Relaxed structures: Ti3Co2Al

Films of Ti3Co2Al with (110) faces were cut to different thicknesses. Each has the bulk's composition, and bare surfaces. Indices refer to the conventional cell of the ordered crystal (P4/mmm). The in-plane lattice was held at the bulk's, and all atoms relaxed.

The (110) surface of Ti3Co2Al (P4/mmm), 4.0 Å film, spin-polarized, relaxed in PBEsol:
12
Lattice="10.3808 0 0 0 3.9878 0 0 0 14.9941" pbc="T T F"
Ti 0 1.994 6.396
Ti 2.98 1.994 6.492
Ti 7.401 1.994 6.492
Al 5.19 0 6.632
Co 1.487 0 6.705
Co 8.893 0 6.705
Co 1.487 1.994 8.289
Co 8.893 1.994 8.289
Al 5.19 1.994 8.362
Ti 2.98 0 8.502
Ti 7.401 0 8.502
Ti 0 0 8.598

The (110) surface of Ti3Co2Al (P4/mmm), 6.0 Å film, spin-polarized, relaxed in PBEsol:
18
Lattice="10.3808 0 0 0 3.9878 0 0 0 16.9882" pbc="T T F"
Ti 0 1.994 6.279
Al 5.19 0 6.598
Ti 2.925 1.994 6.586
Ti 7.456 1.994 6.586
Co 1.467 0 6.656
Co 8.914 0 6.656
Ti 0 0 8.494
Ti 3.129 0 8.494
Ti 7.252 0 8.494
Co 1.405 1.994 8.494
Al 5.19 1.994 8.494
Co 8.975 1.994 8.494
Co 1.467 0 10.332
Co 8.914 0 10.332
Al 5.19 0 10.39
Ti 2.925 1.994 10.402
Ti 7.456 1.994 10.402
Ti 0 1.994 10.709

The (110) surface of Ti3Co2Al (P4/mmm), 8.0 Å film, spin-polarized, relaxed in PBEsol:
24
Lattice="10.3808 0 0 0 3.9878 0 0 0 18.9823" pbc="T T F"
Ti 0 1.994 6.282
Al 5.19 0 6.578
Ti 2.946 1.994 6.566
Ti 7.435 1.994 6.566
Co 1.5 0 6.664
Co 8.881 0 6.664
Ti 0 0 8.444
Ti 3.127 0 8.532
Ti 7.254 0 8.532
Co 1.434 1.994 8.467
Al 5.19 1.994 8.453
Co 8.947 1.994 8.467
Co 1.434 0 10.515
Al 5.19 0 10.529
Co 8.947 0 10.515
Ti 0 1.994 10.539
Ti 3.127 1.994 10.45
Ti 7.254 1.994 10.45
Co 1.5 1.994 12.319
Co 8.881 1.994 12.319
Ti 2.946 0 12.417
Ti 7.435 0 12.417
Al 5.19 1.994 12.404
Ti 0 0 12.701
